Relaxed structures from a DFT study of Co on In's site in InAl7N8 (Cm)

They can include metastable forms and reference structures, such as a clean host or a free molecule. Learned potentials proposed many of the starting structures, and made any amorphous part.

A periodic cell (Al28CoIn3N32, atomic moments summing to 3.6 μB), relaxed in r2SCAN:
64
Lattice="-5.0701 6.3149 5.4776 5.0701 6.3149 -5.4776 -5.1002 6.3149 -5.4806" pbc="T T T"
Al -0.028 11.061 -8.229
N -0.724 9.493 -7.456
Al -2.616 9.481 -7.315
Al -2.518 12.63 -7.309
N -0.596 12.63 -7.29
Al -2.616 15.779 -7.314
Co -5.089 6.315 -5.475
N -3.125 6.314 -5.453
N 1.893 6.315 -5.45
Al -5.104 9.465 -5.466
N -3.158 9.481 -5.458
In -0.007 9.481 -5.48
N 2.118 9.461 -5.463
N -2.979 12.629 -5.475
Al -5.103 15.795 -5.466
N -3.157 15.777 -5.457
Al -0.042 6.314 -5.448
Al -0.029 12.63 -5.432
N -5.689 7.91 -4.553
N -5.687 17.349 -4.553
N -0.701 7.78 -4.485
Al -2.59 7.887 -4.527
Al 2.567 7.866 -4.544
N -5.747 10.927 -4.467
Al -2.545 11.057 -4.518
Al -2.546 14.201 -4.517
N -5.747 14.332 -4.468
N -0.663 11.172 -4.436
Al -5.099 7.883 -2.752
N -3.189 4.716 -2.708
Al -0.019 4.757 -2.741
N 1.911 4.757 -2.736
N -3.19 7.914 -2.708
Al -0.02 7.873 -2.742
N 1.909 7.873 -2.735
Al -5.108 11.035 -2.717
N -3.183 11.043 -2.706
Al -0.012 11.078 -2.681
Al -5.108 14.224 -2.718
N -3.182 14.218 -2.705
N -0.713 6.315 -1.967
N -5.795 9.451 -1.977
Al -2.499 3.157 -1.824
N -0.579 3.166 -1.825
Al -2.603 6.315 -1.829
Al -2.501 9.473 -1.826
N -0.579 9.464 -1.825
Al -7.642 12.629 -1.805
N -5.706 12.63 -1.809
Al -2.595 12.63 -1.798
N -0.684 12.63 -1.815
N -3.143 6.315 0.03
In 0.006 6.314 -0.007
In -5.076 9.464 -0.003
N -2.951 9.484 0.014
Al -2.501 11.079 0.932
Al -2.53 4.73 0.963
N -5.733 7.773 1.041
Al -2.529 7.901 0.963
Al -7.658 11.056 0.951
N -5.769 11.164 0.994
N -3.172 4.748 2.77
Al -5.081 7.867 2.796
N -3.17 7.881 2.77

A periodic cell (Al28CoIn3N32, charge +2), relaxed in r2SCAN:
64
Lattice="-5.0701 6.3149 5.4776 5.0701 6.3149 -5.4776 -5.1002 6.3149 -5.4806" pbc="T T T"
Al 0.002 11.096 -8.192
N -0.715 9.526 -7.479
Al -2.603 9.506 -7.33
Al -2.523 12.641 -7.304
N -0.595 12.639 -7.277
Al -2.603 15.773 -7.329
Co -5.09 6.327 -5.476
N -3.265 6.324 -5.468
Al -0.065 6.325 -5.466
N 1.864 6.324 -5.459
Al -5.074 9.483 -5.505
N -3.152 9.499 -5.47
In -0.017 9.496 -5.485
N 2.119 9.458 -5.465
In -5.095 12.639 -5.482
N -2.981 12.639 -5.476
Al -5.073 15.794 -5.508
N -3.151 15.78 -5.469
N -5.661 7.801 -4.606
Al 2.507 7.862 -4.559
N -5.658 17.48 -4.61
N -0.733 7.783 -4.504
Al -2.608 7.939 -4.515
N -5.737 10.9 -4.474
Al -2.543 11.079 -4.516
Al -2.542 14.2 -4.516
N -5.737 14.379 -4.476
N -0.658 11.19 -4.409
Al -0.026 4.776 -2.753
N 1.914 4.775 -2.754
Al -0.027 7.871 -2.755
N 1.913 7.876 -2.754
N -3.181 4.728 -2.71
Al -5.069 7.868 -2.712
N -3.183 7.921 -2.708
Al -5.101 11.035 -2.723
Al 0.025 11.035 -2.686
N -3.167 11.062 -2.698
Al -5.101 14.246 -2.724
N -3.167 14.218 -2.699
N -0.705 6.324 -1.965
N -5.784 9.44 -2
Al -7.641 12.639 -1.871
Al -2.497 3.166 -1.825
N -0.576 3.185 -1.828
Al -2.586 6.325 -1.82
Al -2.497 9.484 -1.826
N -0.576 9.464 -1.831
N -5.722 12.641 -1.82
Al -2.633 12.64 -1.783
N -0.612 12.638 -1.69
N -3.13 6.327 0.035
In -5.087 9.468 -0.006
N -2.949 9.508 0.013
Al -5.083 6.324 0.063
Al -2.561 11.103 0.92
Al -2.522 4.731 0.95
Al -2.522 7.921 0.952
Al -7.674 11.025 0.962
N -5.8 11.181 0.974
N -5.727 7.773 1.07
N -3.158 4.747 2.763
Al -5.046 7.928 2.794
N -3.159 7.902 2.764

A periodic cell (Al28CoIn3N32, charge +2, atomic moments summing to 1.8 μB), relaxed in r2SCAN:
64
Lattice="-5.0701 6.3149 5.4776 5.0701 6.3149 -5.4776 -5.1002 6.3149 -5.4806" pbc="T T T"
Al -0.011 11.08 -8.171
N -0.717 9.504 -7.463
Al -2.608 9.487 -7.322
Al -2.527 12.63 -7.292
N -0.601 12.63 -7.267
Al -2.609 15.773 -7.322
Al -0.054 6.315 -5.463
N 1.879 6.315 -5.455
N 2.131 9.44 -5.459
Al -5.083 9.465 -5.497
N -3.16 9.48 -5.464
In -0.012 9.473 -5.478
In -5.098 12.629 -5.475
N -2.989 12.63 -5.468
N -3.161 15.78 -5.464
Al -0.018 12.63 -5.418
N -5.66 7.795 -4.559
N -5.658 17.464 -4.557
N -0.733 7.767 -4.495
Al 2.513 7.848 -4.537
Al -2.607 7.927 -4.505
N -5.738 10.892 -4.47
Al -2.547 11.066 -4.515
Al -2.547 14.194 -4.515
N -5.738 14.367 -4.47
N -0.661 11.171 -4.43
N -3.188 4.72 -2.703
Al -0.026 4.766 -2.744
N 1.911 4.763 -2.739
Al -5.082 7.865 -2.694
N -3.189 7.91 -2.702
Al -0.027 7.864 -2.744
N 1.91 7.867 -2.739
Al -5.103 11.029 -2.719
Al 0.021 11.038 -2.706
N -3.169 11.052 -2.698
Al -5.102 14.23 -2.719
N -3.168 14.207 -2.698
N -0.709 6.315 -1.958
N -5.788 9.44 -1.986
Al -7.646 12.629 -1.873
Al -2.496 3.148 -1.825
N -0.577 3.164 -1.828
Al -2.589 6.315 -1.813
Al -2.497 9.481 -1.825
N -0.577 9.466 -1.828
N -5.723 12.63 -1.812
Al -2.614 12.629 -1.789
N -0.601 12.631 -1.758
N -3.134 6.315 0.037
In -5.082 9.472 -0.001
N -2.939 9.505 0.018
Al 0.016 9.479 -0.017
N -8.333 12.63 -0.013
Co -0.006 12.629 -0.009
Al -2.556 11.097 0.94
Al -2.521 4.72 0.953
N -5.731 7.775 1.048
Al -2.521 7.909 0.954
Al -7.677 11.017 0.972
N -5.802 11.178 0.983
N -3.16 4.738 2.757
Al -5.048 7.907 2.771
N -3.159 7.892 2.758

A periodic cell (Al28CoIn3N32, charge +2, atomic moments summing to 3.6 μB), relaxed in r2SCAN:
64
Lattice="-5.0701 6.3149 5.4776 5.0701 6.3149 -5.4776 -5.1002 6.3149 -5.4806" pbc="T T T"
Al -0.006 11.075 -8.176
N -0.721 9.504 -7.466
Al -2.612 9.485 -7.32
Al -2.525 12.63 -7.3
N -0.6 12.63 -7.277
Al -2.611 15.775 -7.321
Co -5.095 6.314 -5.468
Al -0.052 6.314 -5.462
N 1.88 6.316 -5.457
N -3.161 9.476 -5.461
In -0.013 9.481 -5.482
N 2.12 9.454 -5.464
In -5.096 12.63 -5.479
N -2.988 12.629 -5.472
N -3.159 15.781 -5.461
N -5.696 7.811 -4.556
N -5.69 17.447 -4.555
N -0.714 7.774 -4.492
Al -2.587 7.913 -4.515
Al 2.5 7.859 -4.542
N -5.743 10.895 -4.467
Al -2.546 11.064 -4.514
Al -2.545 14.195 -4.514
N -5.742 14.365 -4.467
N -0.661 11.177 -4.429
N -3.184 4.721 -2.711
Al -0.023 4.764 -2.742
N 1.909 4.76 -2.736
Al -5.078 7.869 -2.701
N -3.186 7.909 -2.711
Al -0.024 7.866 -2.743
N 1.908 7.87 -2.737
Al -5.097 11.028 -2.716
N -3.169 11.047 -2.7
Al 0.011 11.045 -2.698
Al -5.097 14.232 -2.716
N -3.17 14.214 -2.701
N -0.707 6.315 -1.957
N -5.791 9.441 -1.989
Al -7.627 12.629 -1.854
Al -2.499 3.154 -1.826
N -0.579 3.164 -1.827
Al -2.59 6.315 -1.82
Al -2.499 9.476 -1.826
N -0.579 9.467 -1.827
N -5.708 12.63 -1.819
Al -2.62 12.631 -1.796
N -0.638 12.631 -1.752
Al 0.017 3.156 -0.02
N -3.131 6.316 0.034
In -5.081 9.464 -0.005
N -2.947 9.493 0.015
Al 0.019 9.473 -0.021
N -8.272 12.625 -0.001
Al -5.086 6.314 0.053
Al -2.569 11.089 0.936
Al -2.53 4.725 0.958
N -5.73 7.768 1.048
Al -2.528 7.906 0.959
Al -7.653 11.027 0.964
N -5.781 11.169 0.986
N -3.165 4.745 2.767
Al -5.06 7.901 2.779
N -3.165 7.884 2.767

A periodic cell (Al28CoIn3N32, charge +4), relaxed in r2SCAN:
64
Lattice="-5.0701 6.3149 5.4776 5.0701 6.3149 -5.4776 -5.1002 6.3149 -5.4806" pbc="T T T"
N -0.834 11.868 -9.762
N -0.837 13.334 -9.757
Al 0.008 11.145 -8.087
N -0.697 9.535 -7.494
Al -2.575 9.502 -7.362
Al -2.58 15.762 -7.359
Al -2.533 12.629 -7.256
N -0.606 12.629 -7.132
N 2.159 9.407 -5.452
N -3.145 9.495 -5.485
In -0.002 9.488 -5.493
N -3.147 15.765 -5.483
N -3 12.631 -5.442
N -0.735 7.778 -4.525
Al 2.389 7.792 -4.539
Al -2.593 7.949 -4.52
N -5.735 10.89 -4.474
Al -2.519 11.083 -4.5
Al -2.518 14.18 -4.501
N -5.735 14.376 -4.473
N -0.646 11.161 -4.396
Al -0.037 4.799 -2.786
Al -0.041 7.836 -2.782
N -3.193 4.723 -2.721
N 1.891 4.777 -2.729
N -3.196 7.906 -2.725
N 1.888 7.855 -2.726
Al -5.085 11.011 -2.729
N -3.159 11.046 -2.704
Al 0.041 10.989 -2.699
N -3.156 14.213 -2.703
Al -5.084 14.251 -2.727
Al -5.062 7.799 -2.591
N -0.718 6.316 -1.963
N -5.772 9.41 -2.02
N -0.583 3.198 -1.854
Al -7.605 12.633 -1.942
N -5.713 12.631 -1.861
Al -2.506 3.152 -1.826
Al -2.59 6.313 -1.818
N -0.585 9.437 -1.85
Al -2.508 9.48 -1.825
Al -2.69 12.629 -1.797
N -0.571 12.635 -1.738
Al 0.13 3.44 -0.179
Al 0.125 9.209 -0.171
N -3.108 6.316 0.045
In -0.006 6.319 0.002
In -5.072 9.464 -0.015
N -2.916 9.536 0.021
N -8.266 12.623 -0.021
Al -5.186 12.63 -0.028
N -3.289 12.63 -0.024
Al -5.057 6.315 0.131
Al -2.521 4.705 0.943
Al -2.521 7.928 0.942
Al -2.66 11.152 0.932
Al -7.668 10.998 0.959
N -5.808 11.171 0.952
N -5.715 7.787 1.077
N -3.148 4.73 2.752
N -3.145 7.905 2.75
Al -5.025 7.962 2.771
Co -4.918 6.385 5.309

A periodic cell (Al28CoIn3N32, charge +4, atomic moments summing to 1.5 μB), relaxed in r2SCAN:
64
Lattice="-5.0701 6.3149 5.4776 5.0701 6.3149 -5.4776 -5.1002 6.3149 -5.4806" pbc="T T T"
Al -0.002 11.086 -8.185
N -0.712 9.515 -7.47
Al -2.605 9.491 -7.327
Al -2.532 12.63 -7.327
N -0.602 12.63 -7.265
Al -2.605 15.769 -7.327
Co -5.091 6.315 -5.47
N -3.285 6.315 -5.47
Al -5.07 9.466 -5.512
N -3.15 9.487 -5.469
In -0.018 9.487 -5.493
N 2.12 9.451 -5.455
N -2.962 12.63 -5.465
Al -5.07 15.793 -5.512
N -3.15 15.773 -5.469
N 1.86 6.315 -5.45
N -5.656 7.78 -4.611
Al 2.502 7.847 -4.551
N -5.655 17.48 -4.612
N -0.742 7.764 -4.496
Al -2.624 7.931 -4.504
N -5.721 10.885 -4.477
Al -2.565 11.046 -4.493
Al -2.565 14.213 -4.493
N -5.721 14.374 -4.477
N -0.665 11.196 -4.398
N -3.182 4.723 -2.702
Al -0.02 4.76 -2.745
N 1.916 4.759 -2.749
Al -5.072 7.858 -2.707
N -3.182 7.907 -2.701
Al -0.02 7.87 -2.745
N 1.916 7.871 -2.749
Al -5.105 11.027 -2.716
Al 0.03 11.026 -2.669
N -3.169 11.053 -2.688
Al -5.105 14.232 -2.716
N -3.169 14.207 -2.688
N -0.688 6.315 -1.961
N -5.783 9.43 -1.992
Al -7.645 12.63 -1.876
Al -2.505 3.155 -1.822
N -0.581 3.173 -1.828
Al -2.586 6.315 -1.819
Al -2.506 9.476 -1.821
N -0.582 9.456 -1.828
N -5.728 12.63 -1.824
Al -2.65 12.63 -1.77
N -0.609 12.629 -1.664
Al -5.055 6.315 0.042
N -3.118 6.315 0.034
In -0.02 6.314 0.004
In -5.088 9.457 -0.015
N -2.95 9.493 0.024
Al -5.123 12.63 -0.011
Al -2.568 11.098 0.927
Al -2.523 4.728 0.953
Al -2.522 7.902 0.954
Al -7.694 11.014 0.973
N -5.811 11.181 0.981
N -5.735 7.749 1.08
N -3.155 4.738 2.759
Al -5.04 7.919 2.809
N -3.155 7.891 2.76

A periodic cell (Al28CoIn3N32, charge -2, atomic moments summing to 1.9 μB), relaxed in r2SCAN:
64
Lattice="-5.0701 6.3149 5.4776 5.0701 6.3149 -5.4776 -5.1002 6.3149 -5.4806" pbc="T T T"
Al -0.052 11.071 -8.265
N -0.732 9.49 -7.45
Al -2.621 9.482 -7.316
Al -2.514 12.63 -7.3
N -0.597 12.63 -7.263
Al -2.621 15.777 -7.312
N 1.831 6.315 -5.453
N -3.158 9.491 -5.456
In -0.009 9.481 -5.483
N 2.103 9.458 -5.475
In -5.092 12.628 -5.483
N -2.976 12.63 -5.461
N -3.16 15.769 -5.454
Al -0.112 6.313 -5.449
Al -5.124 9.371 -5.443
Al -0.033 12.631 -5.414
Al -5.127 15.88 -5.441
N -0.691 7.802 -4.458
Al 2.574 7.847 -4.549
N -5.767 7.937 -4.491
Al -2.594 7.877 -4.541
N -5.745 10.914 -4.49
Al -2.539 11.053 -4.508
Al -2.538 14.206 -4.506
N -5.744 14.343 -4.49
N -5.755 17.331 -4.501
N -0.659 11.162 -4.434
Al -5.121 7.875 -2.784
N -3.195 4.716 -2.707
Al -0.022 4.746 -2.728
N 1.893 4.767 -2.716
N -3.193 7.913 -2.707
Al -0.023 7.882 -2.728
N 1.891 7.865 -2.714
Al -5.115 11.023 -2.736
N -3.202 11.031 -2.709
Al -5.114 14.234 -2.735
N -3.201 14.228 -2.708
Al -0.031 11.115 -2.642
N -0.724 6.314 -1.963
N -5.801 9.454 -1.967
N -5.686 12.629 -1.857
N -0.752 12.625 -1.897
Al -2.506 3.157 -1.827
N -0.588 3.165 -1.817
Al -2.618 6.314 -1.834
Al -2.505 9.473 -1.831
N -0.586 9.464 -1.816
Al -7.638 12.63 -1.819
Al -2.584 12.629 -1.785
Co -9.854 12.663 -0.054
N -3.143 6.315 0.031
In -5.075 9.462 -0.002
N -2.962 9.488 0
N -7.941 12.624 -0.001
Al -2.524 7.915 0.95
Al -7.658 11.062 0.94
Al -2.489 11.1 0.926
Al -2.525 4.714 0.951
N -5.727 7.782 1.048
N -5.76 11.14 1.02
N -3.17 4.737 2.748
N -3.166 7.891 2.746
Al -5.096 7.825 2.847

A periodic cell (Al28CoIn3N32, charge -4), relaxed in r2SCAN:
64
Lattice="-5.0701 6.3149 5.4776 5.0701 6.3149 -5.4776 -5.1002 6.3149 -5.4806" pbc="T T T"
Al -0.045 11.074 -8.265
N -0.723 9.51 -7.431
Al -2.605 9.485 -7.331
Al -2.504 12.629 -7.303
N -0.588 12.63 -7.251
Al -2.604 15.775 -7.33
Al -0.172 6.315 -5.458
N 2.104 9.433 -5.507
N -3.121 9.5 -5.462
In -5.079 12.622 -5.487
N -2.96 12.631 -5.465
N -3.125 15.762 -5.46
N -2.873 6.313 -5.375
N 1.78 6.314 -5.439
In -0.007 9.506 -5.45
Al -0.017 12.63 -5.38
Al 2.592 7.833 -4.571
N -0.688 7.814 -4.457
N -5.743 7.895 -4.494
Al -2.596 7.883 -4.536
N -5.72 10.878 -4.542
Al -2.518 11.06 -4.492
Al -2.517 14.2 -4.491
N -5.719 14.368 -4.541
N -5.738 17.353 -4.497
N -0.635 11.18 -4.378
Al -5.112 7.871 -2.786
Al -5.185 11.015 -2.755
Al -5.187 14.241 -2.753
N -3.198 4.712 -2.702
Al -0.018 4.74 -2.735
N 1.903 4.775 -2.722
N -3.194 7.919 -2.703
Al -0.016 7.893 -2.733
N 1.903 7.855 -2.72
N -3.281 11.012 -2.742
N -3.282 14.249 -2.743
Al 0.037 11.201 -2.477
N -0.707 6.317 -1.971
N -5.793 9.433 -1.951
Al -2.511 3.134 -1.852
Al -2.602 6.314 -1.856
Al -2.507 9.499 -1.853
N -5.74 12.628 -1.861
N -1.021 12.631 -1.942
N -0.606 3.183 -1.844
N -0.599 9.454 -1.837
Al -7.854 12.63 -1.772
Al -2.778 12.631 -1.806
Al 0.015 2.973 -0.023
N -3.12 6.315 0.006
In -5.074 9.44 0.026
N -2.962 9.51 -0.031
Al 0.011 9.634 -0.012
Al -2.492 4.687 0.907
Al -2.491 7.939 0.906
Al -7.664 11.061 0.946
Al -2.474 11.111 0.905
N -5.758 11.13 1.018
N -5.703 7.769 1.099
N -3.089 4.675 2.668
N -3.086 7.956 2.665
Al -5.032 7.752 3.004
Co -4.752 6.343 4.974

A periodic cell (Al28CoIn3N32, charge -3, atomic moments summing to 1.3 μB), relaxed in r2SCAN:
64
Lattice="-5.0701 6.3149 5.4776 5.0701 6.3149 -5.4776 -5.1002 6.3149 -5.4806" pbc="T T T"
Al -0.041 11.079 -8.269
N -0.712 9.5 -7.449
Al -2.597 9.488 -7.323
Al -2.5 12.631 -7.289
Al -2.613 15.777 -7.302
N -0.585 12.627 -7.239
Al -0.131 6.315 -5.455
Al -5.078 9.262 -5.498
N 2.107 9.439 -5.474
N -3.111 9.501 -5.458
In -0.004 9.479 -5.479
In -5.081 12.594 -5.474
N -2.961 12.633 -5.453
N -2.921 6.314 -5.411
N 1.815 6.312 -5.444
Al -0.019 12.629 -5.382
N -3.143 15.771 -5.445
Al -5.107 15.895 -5.446
N -0.688 7.803 -4.452
Al 2.579 7.838 -4.537
Al -2.596 7.876 -4.536
N -5.728 10.864 -4.51
Al -2.527 11.054 -4.497
Al -2.519 14.206 -4.486
N -5.721 14.335 -4.515
N -5.727 17.336 -4.504
N -5.762 7.901 -4.444
N -0.642 11.153 -4.42
Al -5.113 7.874 -2.753
N -3.195 4.719 -2.696
Al -0.022 4.758 -2.734
N 1.903 4.778 -2.717
N -3.189 7.915 -2.694
Al -0.019 7.887 -2.723
N 1.896 7.862 -2.701
Al -5.147 11.009 -2.74
N -3.238 11.022 -2.718
Al -5.145 14.23 -2.743
N -3.232 14.235 -2.709
Al -0.01 11.11 -2.609
N -0.714 6.324 -1.959
N -0.877 12.585 -1.984
N -5.799 9.446 -1.938
N -5.718 12.625 -1.853
Al -2.507 3.158 -1.828
N -0.613 3.212 -1.84
Al -2.607 6.312 -1.832
Al -2.508 9.484 -1.831
N -0.59 9.455 -1.814
Al -7.753 12.649 -1.766
Al -2.67 12.623 -1.796
N -3.126 6.31 0.031
In -5.068 9.452 0.032
N -2.954 9.499 -0.005
Al -2.503 4.696 0.945
Al -2.497 7.921 0.931
Al -2.46 11.105 0.921
Al -7.67 11.074 0.95
N -5.763 11.148 1.018
N -5.705 7.776 1.092
N -3.149 4.719 2.736
N -3.108 7.929 2.701
Al -5.043 7.816 2.969
Co -4.865 6.531 5.082

A periodic cell (Al28CoIn3N32, charge -1, atomic moments summing to 2.7 μB), relaxed in r2SCAN:
64
Lattice="-5.0701 6.3149 5.4776 5.0701 6.3149 -5.4776 -5.1002 6.3149 -5.4806" pbc="T T T"
Al -0.034 11.052 -8.236
N -0.728 9.483 -7.444
Al -2.62 9.475 -7.311
Al -2.515 12.63 -7.31
N -0.596 12.63 -7.287
Al -2.62 15.784 -7.311
N -3.042 6.315 -5.473
N 1.891 6.315 -5.453
N -3.165 9.48 -5.456
In -0.006 9.474 -5.478
N 2.111 9.466 -5.469
In -5.093 12.629 -5.486
N -2.979 12.63 -5.475
N -3.165 15.779 -5.456
Al -0.047 6.314 -5.444
Al -5.12 9.436 -5.445
Al -0.033 12.629 -5.435
Al -5.121 15.824 -5.445
N -0.691 7.784 -4.473
N -5.718 7.938 -4.508
Al -2.59 7.869 -4.543
Al 2.58 7.869 -4.544
N -5.75 10.932 -4.469
Al -2.548 11.052 -4.52
N -0.666 11.165 -4.452
Al -2.548 14.207 -4.52
N -5.75 14.328 -4.47
N -5.718 17.322 -4.508
Al -5.104 7.893 -2.757
N -3.187 4.717 -2.711
Al -0.019 4.751 -2.735
N 1.904 4.756 -2.725
N -3.186 7.913 -2.711
Al -0.019 7.879 -2.735
N 1.905 7.874 -2.725
Al -5.106 11.035 -2.721
N -3.183 11.038 -2.709
Al -0.021 11.089 -2.685
Al -5.105 14.225 -2.721
N -3.183 14.221 -2.709
N -0.713 6.315 -1.964
N -5.799 9.462 -1.966
N -0.688 12.63 -1.878
Al -2.5 3.16 -1.827
N -0.58 3.164 -1.82
Al -2.606 6.315 -1.834
Al -2.5 9.47 -1.827
N -0.58 9.466 -1.82
Al -7.63 12.63 -1.799
N -5.687 12.63 -1.819
Al -2.566 12.63 -1.8
N -3.145 6.315 0.027
In -5.076 9.47 0
N -2.959 9.479 0.008
Co -10.132 12.63 -0.006
Al -7.66 11.075 0.935
Al -2.491 11.076 0.934
Al -2.531 4.728 0.961
N -5.736 7.779 1.026
Al -2.531 7.902 0.961
N -5.762 11.16 1.005
N -3.172 4.749 2.764
Al -5.091 7.856 2.793
N -3.172 7.88 2.764

A periodic cell (Al28CoIn3N32, charge +1, atomic moments summing to 0.9 μB), relaxed in r2SCAN:
64
Lattice="-5.0701 6.3149 5.4776 5.0701 6.3149 -5.4776 -5.1002 6.3149 -5.4806" pbc="T T T"
Al -0.008 11.077 -8.191
N -0.72 9.504 -7.463
Al -2.612 9.485 -7.321
Al -2.518 12.63 -7.302
N -0.593 12.63 -7.27
Al -2.612 15.775 -7.321
N -3.245 6.315 -5.459
Al -0.052 6.315 -5.456
N 1.886 6.315 -5.457
N 2.125 9.445 -5.459
Al -5.088 9.451 -5.483
N -3.159 9.482 -5.463
In -0.011 9.471 -5.482
In -5.094 12.629 -5.475
N -2.981 12.63 -5.473
Al -5.089 15.809 -5.483
N -3.159 15.777 -5.462
Al -0.019 12.63 -5.421
N -5.658 7.814 -4.544
N -0.728 7.77 -4.491
Al -2.614 7.906 -4.516
Al 2.544 7.852 -4.543
N -5.739 10.898 -4.472
Al -2.545 11.06 -4.518
Al -2.545 14.199 -4.518
N -5.739 14.361 -4.472
N -5.658 17.446 -4.545
N -0.66 11.167 -4.438
N -3.181 4.717 -2.696
Al -0.027 4.761 -2.743
N 1.91 4.761 -2.741
Al -5.078 7.867 -2.713
N -3.182 7.913 -2.696
Al -0.027 7.868 -2.743
N 1.91 7.869 -2.741
Al -5.107 11.029 -2.719
N -3.175 11.051 -2.701
Al 0.004 11.056 -2.699
Al -5.107 14.231 -2.719
N -3.175 14.209 -2.701
N -0.705 6.315 -1.956
N -5.791 9.44 -1.985
Al -2.496 3.15 -1.823
N -0.576 3.163 -1.826
Al -2.588 6.315 -1.817
Al -2.496 9.48 -1.823
N -0.576 9.467 -1.826
Al -7.66 12.63 -1.839
N -5.726 12.63 -1.81
Al -2.591 12.63 -1.798
N -0.625 12.63 -1.799
N -3.131 6.315 0.037
In -5.081 9.474 -0.004
N -2.945 9.5 0.019
Co -0.023 12.63 -0.018
Al -2.526 11.093 0.935
Al -2.522 4.72 0.958
N -5.73 7.777 1.04
Al -2.522 7.91 0.958
Al -7.684 11.039 0.962
N -5.798 11.175 0.987
N -3.166 4.741 2.76
Al -5.066 7.889 2.778
N -3.167 7.888 2.761

A periodic cell (Al28CoIn3N32, charge +1, atomic moments summing to 2.7 μB), relaxed in r2SCAN:
64
Lattice="-5.0701 6.3149 5.4776 5.0701 6.3149 -5.4776 -5.1002 6.3149 -5.4806" pbc="T T T"
Al -0.009 11.07 -8.192
N -0.724 9.501 -7.462
Al -2.616 9.485 -7.319
Al -2.523 12.63 -7.3
N -0.598 12.627 -7.277
Al -2.61 15.775 -7.317
Co -5.093 6.316 -5.479
Al -0.049 6.311 -5.455
N 1.884 6.323 -5.455
N -3.17 9.471 -5.462
In -0.018 9.478 -5.477
N 2.11 9.458 -5.464
In -5.097 12.631 -5.479
N -2.985 12.624 -5.472
Al -5.079 15.801 -5.48
N -3.152 15.77 -5.459
Al -0.022 12.631 -5.423
N -5.706 7.843 -4.554
N -0.727 7.77 -4.492
Al -2.609 7.893 -4.523
Al 2.528 7.869 -4.543
N -5.744 10.904 -4.47
Al -2.548 11.056 -4.517
Al -2.543 14.193 -4.518
N -5.739 14.358 -4.469
N -5.664 17.421 -4.546
N -0.664 11.173 -4.431
N -3.183 4.717 -2.706
Al -0.023 4.762 -2.743
N 1.909 4.762 -2.736
Al -5.095 7.869 -2.724
N -3.191 7.911 -2.709
Al -0.027 7.87 -2.744
N 1.906 7.872 -2.737
Al -5.102 11.031 -2.719
N -3.17 11.053 -2.7
Al 0.009 11.062 -2.691
Al -5.101 14.231 -2.719
N -3.174 14.217 -2.703
N -0.711 6.317 -1.961
N -5.789 9.445 -1.983
Al -2.5 3.157 -1.824
N -0.58 3.167 -1.828
Al -2.596 6.315 -1.821
Al -2.496 9.479 -1.826
N -0.575 9.468 -1.823
Al -7.636 12.623 -1.841
N -5.708 12.631 -1.814
Al -2.596 12.642 -1.793
N -0.639 12.64 -1.783
Al -0.009 3.137 -0.004
N -3.135 6.32 0.034
In -5.074 9.466 -0.004
N -2.937 9.501 0.018
N -8.257 12.585 -0.002
Al -2.534 11.1 0.938
Al -2.529 4.726 0.956
N -5.729 7.773 1.045
Al -2.522 7.91 0.959
Al -7.657 11.029 0.959
N -5.777 11.166 0.989
N -3.163 4.741 2.762
Al -5.066 7.892 2.784
N -3.164 7.884 2.766

A periodic cell (Al28CoIn3N32, charge +1, atomic moments summing to 4.4 μB), relaxed in r2SCAN:
64
Lattice="-5.0701 6.3149 5.4776 5.0701 6.3149 -5.4776 -5.1002 6.3149 -5.4806" pbc="T T T"
Al -0.019 11.066 -8.202
N -0.723 9.498 -7.459
Al -2.614 9.484 -7.316
Al -2.522 12.629 -7.304
N -0.599 12.63 -7.286
Al -2.614 15.774 -7.317
Co -5.087 6.314 -5.472
N -3.172 6.317 -5.47
Al -0.045 6.316 -5.452
N 1.89 6.314 -5.453
Al -5.098 9.466 -5.477
N -3.161 9.483 -5.459
In -0.009 9.48 -5.481
N 2.12 9.456 -5.465
In -5.096 12.629 -5.482
N -2.982 12.631 -5.474
Al -5.1 15.793 -5.476
N -3.163 15.778 -5.46
Al -0.023 12.629 -5.426
N -5.687 7.866 -4.556
N -5.689 17.394 -4.557
N -0.71 7.777 -4.489
Al -2.59 7.909 -4.522
Al 2.536 7.865 -4.545
N -5.743 10.912 -4.466
Al -2.546 11.063 -4.517
Al -2.545 14.199 -4.518
N -5.743 14.348 -4.465
N -0.662 11.173 -4.43
N -3.189 4.719 -2.712
Al -0.025 4.761 -2.744
N 1.908 4.758 -2.738
Al -5.089 7.879 -2.724
N -3.189 7.912 -2.712
Al -0.023 7.868 -2.743
N 1.91 7.871 -2.739
Al -5.101 11.032 -2.719
N -3.171 11.046 -2.701
Al 0.003 11.051 -2.691
Al -5.102 14.228 -2.717
N -3.172 14.211 -2.702
N -0.711 6.314 -1.963
N -5.793 9.448 -1.981
Al -2.501 3.157 -1.827
N -0.58 3.168 -1.822
Al -2.598 6.315 -1.824
Al -2.5 9.472 -1.823
N -0.58 9.462 -1.823
Al -7.629 12.631 -1.841
N -5.705 12.629 -1.811
Al -2.604 12.629 -1.794
N -0.646 12.628 -1.78
N -3.139 6.314 0.032
In -5.082 9.463 -0.001
N -2.953 9.487 0.015
Al -2.537 11.079 0.933
Al -2.526 4.726 0.957
N -5.731 7.769 1.049
Al -2.526 7.902 0.958
Al -7.662 11.037 0.955
N -5.782 11.169 0.987
N -3.165 4.746 2.768
Al -5.069 7.893 2.788
N -3.167 7.884 2.767
